Relaxed structures: P63/mcm Zr5Ge3(0001) on R-3m La2GeI2(0001)

1 cell of Zr5Ge3(0001) on 3 of La2GeI2(0001), with [11-20] along [10-10]; the film is strained by −3.8% and −3.8% in the plane and +2.3% along its normal. The learned potential PET-MAD placed the film on the substrate, for up to three pairs of terminations. DFT then relaxed up to 6 Å on each side of the interface, with the rest of the substrate held and the rest of the film rigid, and the same atoms of each slab alone.

The interface (24 Ge, 18 I, 18 La and 25 Zr atoms), relaxed in r2SCAN+rVV10:
85
Lattice="0 7.7546 0 -6.7157 -3.8773 0 0 0 57.6" pbc="T T F"
I -4.478 0.007 6.953
I -0.001 0.007 6.953
I -2.24 3.884 6.953
La -4.479 -2.584 9.028
La -2.24 1.294 9.028
La -0.002 5.171 9.028
Ge -2.24 -1.289 10.698
Ge -4.479 2.588 10.698
Ge -0.002 2.588 10.698
La -4.477 0 12.387
La 0 0 12.387
La -2.239 3.877 12.387
I -4.477 -2.585 14.449
I -2.239 1.292 14.449
I 0 5.17 14.449
I -2.239 -1.292 17.789
I -4.477 2.585 17.789
I 0 2.585 17.789
La -4.477 0 19.851
La 0 0 19.851
La -2.239 3.877 19.851
Ge -4.477 -2.585 21.527
Ge -2.239 1.292 21.527
Ge 0 5.17 21.527
La -2.239 -1.292 23.202
La -4.477 2.585 23.202
La 0 2.585 23.202
I -4.477 0 25.264
I 0 0 25.264
I -2.239 3.877 25.264
I -4.477 -2.585 28.604
I -2.239 1.292 28.604
I 0 5.17 28.604
La -2.239 -1.292 30.666
La -4.477 2.585 30.666
La 0 2.585 30.666
Ge -4.47 -0.006 32.363
Ge -0.001 0.009 32.363
Ge -2.248 3.872 32.363
La 0 5.167 33.886
La -2.24 1.291 33.976
La -4.479 5.168 33.976
I -4.596 2.512 36.15
I -2.122 6.388 36.15
I -0.002 2.717 36.151
Zr -2.242 1.285 37.777
Zr -4.48 5.164 37.777
Ge -4.078 -0.24 39.179
Ge -0.003 0.453 39.176
Ge -2.641 3.639 39.176
Zr -5.058 2.243 39.424
Zr -0.002 3.244 39.424
Zr -1.659 6.118 39.42
Zr -2.239 1.285 40.642
Zr -4.48 5.159 40.641
Ge -2.639 -1.071 42.11
Zr -5.032 0.31 42.112
Ge -0.002 2.117 42.112
Ge -4.082 2.805 42.112
Zr -1.687 4.188 42.114
Zr -0.002 7.107 42.114
Zr -2.24 1.284 43.541
Zr -4.479 5.16 43.54
Ge -4.093 -0.231 44.972
Ge -0.002 0.436 44.973
Zr -5.029 2.257 44.973
Zr -0.001 3.209 44.973
Ge -2.625 3.645 44.972
Zr -1.692 6.135 44.974
Zr -2.243 1.281 46.404
Zr -4.478 5.162 46.404
Zr -5.059 0.325 47.803
Zr -1.661 4.206 47.804
Zr -0.001 7.082 47.798
Ge -2.655 -1.059 47.878
Ge -0.003 2.099 47.873
Ge -4.065 2.814 47.869
Zr -2.24 1.291 49.373
Zr -4.479 5.155 49.37
Ge -4.086 -0.237 50.634
Ge -0.003 0.447 50.644
Zr -5.054 2.248 50.569
Zr -0.004 3.234 50.575
Zr -1.673 6.127 50.573
Ge -2.636 3.641 50.657

The strained slab of P63/mcm Zr5Ge3(0001) alone (15 Ge and 25 Zr atoms), relaxed in r2SCAN+rVV10:
40
Lattice="0 7.7546 0 -6.7157 -3.8773 0 0 0 25.92" pbc="T T F"
Zr -2.245 1.282 6.477
Zr -4.47 5.161 6.477
Ge -4.053 -0.254 7.737
Ge -0.001 0.486 7.727
Ge -2.663 3.623 7.74
Zr -5.069 2.237 8.17
Zr -0.001 3.259 8.176
Zr -1.643 6.111 8.167
Zr -2.239 1.283 9.344
Zr -4.479 5.162 9.343
Ge -2.638 -1.071 10.816
Ge -0.002 2.113 10.819
Ge -4.08 2.806 10.816
Zr -5.043 0.316 10.877
Zr -1.679 4.191 10.876
Zr -0.001 7.097 10.876
Zr -4.479 5.16 12.25
Zr -2.24 1.284 12.251
Ge -4.093 -0.231 13.681
Ge -0.002 0.437 13.683
Zr -5.029 2.258 13.683
Zr -0.001 3.209 13.683
Ge -2.625 3.645 13.682
Zr -1.692 6.135 13.684
Zr -2.243 1.282 15.114
Zr -4.479 5.163 15.114
Zr -5.059 0.325 16.513
Zr -1.661 4.206 16.514
Zr -0.002 7.082 16.508
Ge -2.655 -1.059 16.588
Ge -0.004 2.099 16.583
Ge -4.065 2.815 16.579
Zr -2.24 1.292 18.083
Zr -4.479 5.156 18.08
Ge -4.086 -0.237 19.344
Zr -5.054 2.248 19.279
Zr -0.004 3.234 19.285
Zr -1.673 6.127 19.283
Ge -0.003 0.447 19.354
Ge -2.636 3.641 19.367

The interface (24 Ge, 18 I, 18 La and 25 Zr atoms), relaxed in r2SCAN+rVV10:
85
Lattice="0 7.7546 0 -6.7157 -3.8773 0 0 0 60.48" pbc="T T F"
I -4.478 0.007 7.727
I -0.001 0.007 7.727
I -2.24 3.884 7.727
La -4.479 -2.584 9.802
La -2.24 1.294 9.802
La -0.002 5.171 9.802
Ge -2.24 -1.289 11.472
Ge -4.479 2.588 11.472
Ge -0.002 2.588 11.472
La -4.477 0 13.161
La 0 0 13.161
La -2.239 3.877 13.161
I -4.477 -2.585 15.223
I -2.239 1.292 15.223
I 0 5.17 15.223
I -2.239 -1.292 18.563
I -4.477 2.585 18.563
I 0 2.585 18.563
La -4.477 0 20.625
La 0 0 20.625
La -2.239 3.877 20.625
Ge -4.477 -2.585 22.301
Ge -2.239 1.292 22.301
Ge 0 5.17 22.301
La -2.239 -1.292 23.976
La -4.477 2.585 23.976
La 0 2.585 23.976
I -4.477 0 26.038
I 0 0 26.038
I -2.239 3.877 26.038
I -4.477 -2.585 29.378
I -2.239 1.292 29.378
I 0 5.17 29.378
La -2.239 -1.292 31.44
La -4.477 2.585 31.44
La 0 2.585 31.44
Ge -4.479 0.001 33.139
Ge -0.002 0.001 33.136
Ge -2.241 3.877 33.139
La -4.473 -2.566 34.735
La -6.705 1.279 34.734
La -2.258 1.288 34.733
I -0.036 2.489 36.912
I -4.545 2.66 36.912
I -2.143 6.484 36.912
Zr -4.483 0 38.458
Ge -2.634 1.521 39.898
Ge -0.006 4.716 39.897
Ge -4.086 5.393 39.896
Zr -1.674 -0.961 40.046
Zr 0 1.924 40.042
Zr -5.055 2.913 40.041
Zr -2.241 3.876 41.199
Zr -4.481 -0.001 41.325
Zr -5.043 -2.902 42.8
Zr -1.684 0.961 42.801
Zr -6.711 1.937 42.8
Ge -4.071 2.37 42.762
Ge -0.023 3.043 42.762
Ge -2.63 6.215 42.763
Zr -4.481 -0.002 44.189
Zr -2.241 3.877 44.207
Ge -4.095 -2.364 45.637
Zr -1.691 -0.976 45.638
Ge -2.628 1.514 45.638
Zr -0.002 1.95 45.639
Zr -5.029 2.9 45.638
Ge -0.004 4.724 45.637
Zr -4.48 -0.001 47.069
Zr -2.241 3.877 47.069
Zr -5.047 -2.9 48.505
Zr -1.69 0.963 48.509
Zr -6.712 1.938 48.508
Ge -4.07 2.37 48.512
Ge -0.025 3.051 48.515
Ge -2.637 6.211 48.516
Zr -4.48 0 49.888
Zr -2.248 3.877 50.084
Zr -0.015 1.907 51.166
Zr -5.066 2.935 51.168
Zr -1.651 6.795 51.172
Ge -4.057 -2.316 51.426
Ge -6.7 0.794 51.41
Ge -2.685 1.524 51.418
Zr -4.482 0.004 52.735

The strained slab of P63/mcm Zr5Ge3(0001) alone (15 Ge and 25 Zr atoms), relaxed in r2SCAN+rVV10:
40
Lattice="0 7.7546 0 -6.7157 -3.8773 0 0 0 28" pbc="T T F"
Zr -4.478 -0.009 6.875
Ge -2.661 1.534 8.103
Ge -0.009 4.685 8.091
Ge -4.061 5.407 8.123
Zr -0.009 1.894 8.485
Zr -5.064 2.922 8.472
Zr -1.655 6.795 8.479
Zr -2.233 3.873 9.522
Zr -4.49 0.004 9.703
Ge -4.066 2.373 11.117
Ge -0.029 3.046 11.122
Ge -2.634 6.21 11.114
Zr -5.037 -2.899 11.153
Zr -1.689 0.963 11.175
Zr -6.713 1.937 11.158
Zr -4.482 0 12.556
Zr -2.243 3.879 12.563
Ge -4.097 -2.362 13.996
Zr -1.694 -0.974 13.997
Ge -2.63 1.516 13.997
Zr -0.004 1.952 13.998
Zr -5.031 2.901 13.997
Ge -0.006 4.725 13.996
Zr -4.483 0.001 15.428
Zr -2.244 3.878 15.428
Zr -5.05 -2.899 16.864
Zr -1.692 0.964 16.868
Zr -6.714 1.939 16.867
Ge -4.073 2.371 16.872
Ge -0.028 3.052 16.874
Ge -2.639 6.212 16.875
Zr -4.483 0.002 18.247
Zr -2.25 3.879 18.443
Zr -0.018 1.909 19.525
Zr -5.068 2.937 19.527
Zr -1.654 6.797 19.531
Ge -4.06 -2.315 19.785
Ge -6.703 0.796 19.77
Ge -2.687 1.526 19.777
Zr -4.485 0.006 21.094

The interface (24 Ge, 18 I, 18 La and 25 Zr atoms), relaxed in r2SCAN+rVV10:
85
Lattice="0 7.7546 0 -6.7157 -3.8773 0 0 0 60.48" pbc="T T F"
I -4.478 0.007 7.765
I -0.001 0.007 7.765
I -2.24 3.884 7.765
La -4.479 -2.584 9.84
La -2.24 1.294 9.84
La -0.002 5.171 9.84
Ge -2.24 -1.289 11.511
Ge -4.479 2.588 11.511
Ge -0.002 2.588 11.511
La -4.477 0 13.2
La 0 0 13.2
La -2.239 3.877 13.2
I -4.477 -2.585 15.262
I -2.239 1.292 15.262
I 0 5.17 15.262
I -2.239 -1.292 18.602
I -4.477 2.585 18.602
I 0 2.585 18.602
La -4.477 0 20.664
La 0 0 20.664
La -2.239 3.877 20.664
Ge -4.477 -2.585 22.339
Ge -2.239 1.292 22.339
Ge 0 5.17 22.339
La -2.239 -1.292 24.015
La -4.477 2.585 24.015
La 0 2.585 24.015
I -4.477 0 26.077
I 0 0 26.077
I -2.239 3.877 26.077
I -4.477 -2.585 29.417
I -2.239 1.292 29.417
I 0 5.17 29.417
La -2.239 -1.292 31.479
La -4.477 2.585 31.479
La 0 2.585 31.479
Ge -4.478 -0.001 33.176
Ge -0.001 0 33.171
Ge -2.24 3.877 33.176
La -4.474 -2.583 34.778
La -2.244 1.294 34.778
La -0.002 5.164 34.777
I -0.002 2.521 36.91
I -4.535 2.614 36.912
I -2.186 6.49 36.911
Ge -2.602 1.489 39.931
Zr -0.002 1.976 39.937
Zr -5.005 2.876 39.94
Ge -0.003 4.739 39.945
Ge -4.118 5.368 39.937
Zr -1.72 6.75 39.942
Zr -4.475 -0.01 41.186
Zr -2.247 3.861 41.185
Ge -4.077 2.338 42.714
Ge -0.003 3.037 42.707
Ge -2.644 6.216 42.711
Zr -1.676 0.953 42.793
Zr -5.043 4.832 42.794
Zr -0.003 5.806 42.798
Zr -4.481 -0.015 44.168
Zr -2.241 3.864 44.167
Ge -2.628 1.501 45.613
Zr -0.002 1.937 45.614
Zr -5.029 2.886 45.613
Ge -0.004 4.711 45.611
Ge -4.095 5.377 45.612
Zr -1.691 6.765 45.613
Zr -4.48 -0.014 47.044
Zr -2.241 3.864 47.043
Zr -1.678 0.952 48.489
Ge -4.076 2.335 48.478
Ge -0.008 3.045 48.483
Zr -5.053 4.829 48.486
Zr -0.005 5.814 48.486
Ge -2.649 6.212 48.479
Zr -4.479 -0.015 49.928
Zr -2.25 3.866 49.93
Zr -0.008 1.898 51.13
Zr -5.07 2.912 51.128
Zr -1.662 6.788 51.133
Ge -2.684 1.533 51.472
Ge -0.008 4.654 51.463
Ge -4.048 5.41 51.483
Zr -4.491 -0.009 52.765
Zr -2.243 3.862 52.764

The strained slab of P63/mcm Zr5Ge3(0001) alone (15 Ge and 25 Zr atoms), relaxed in r2SCAN+rVV10:
40
Lattice="0 7.7546 0 -6.7157 -3.8773 0 0 0 25.92" pbc="T T F"
Ge -6.715 0.841 6.463
Ge -2.607 1.484 6.469
Ge -4.106 5.362 6.454
Zr -6.713 -1.941 6.67
Zr -5.019 2.876 6.662
Zr -1.692 6.753 6.672
Zr -4.477 -0.025 7.774
Zr -2.241 3.86 7.773
Ge -4.076 2.331 9.341
Ge -0.001 3.026 9.344
Ge -2.639 6.211 9.347
Zr -1.682 0.95 9.403
Zr -5.032 4.828 9.395
Zr 0 5.788 9.398
Zr -4.478 -0.021 10.787
Zr -2.24 3.855 10.786
Ge -2.626 1.494 12.226
Zr 0 1.93 12.227
Zr -5.027 2.879 12.226
Ge -0.002 4.704 12.225
Ge -4.093 5.37 12.226
Zr -1.689 6.758 12.226
Zr -4.479 -0.021 13.657
Zr -2.239 3.857 13.657
Zr -1.677 0.945 15.102
Ge -4.074 2.328 15.092
Ge -0.006 3.038 15.097
Zr -5.051 4.822 15.1
Zr -0.003 5.807 15.1
Ge -2.647 6.205 15.092
Zr -4.477 -0.022 16.541
Zr -2.248 3.859 16.544
Zr -0.006 1.891 17.744
Zr -5.068 2.905 17.742
Zr -1.66 6.781 17.747
Ge -2.682 1.526 18.086
Ge -0.006 4.647 18.077
Ge -4.046 5.403 18.096
Zr -4.489 -0.016 19.378
Zr -2.241 3.856 19.378
